Relaxed crystal structures

Mg16Si8C (Pm), no spin, relaxed in r2SCAN:
{"group": "Pm", "cell": {"a": 6.846, "b": 8.434, "c": 8.18, "beta": 89.72}, "sites": [["C", "1a", 0.3528, 0, 0.0544], ["Mg", "1a", 0.0532, 0, 0.173], ["Mg", "1a", 0.5014, 0, 0.3038], ["Mg", "1a", 0.1392, 0, 0.554], ["Mg", "1a", 0.657, 0, 0.9487], ["Si", "1a", 0.2431, 0, 0.855], ["Si", "1a", 0.7365, 0, 0.6242], ["Mg", "1b", 0.0406, 0.5, 0.1659], ["Mg", "1b", 0.5301, 0.5, 0.3352], ["Mg", "1b", 0.1394, 0.5, 0.5647], ["Mg", "1b", 0.6514, 0.5, 0.9355], ["Si", "1b", 0.2632, 0.5, 0.878], ["Si", "1b", 0.7534, 0.5, 0.6193], ["Mg", "2c", 0.467, 0.2607, 0.6616], ["Mg", "2c", 0.9666, 0.2593, 0.8185], ["Mg", "2c", 0.3707, 0.2559, 0.0709], ["Mg", "2c", 0.8514, 0.2476, 0.4333], ["Si", "2c", 0.2466, 0.257, 0.3835], ["Si", "2c", 0.773, 0.2552, 0.1165]]}
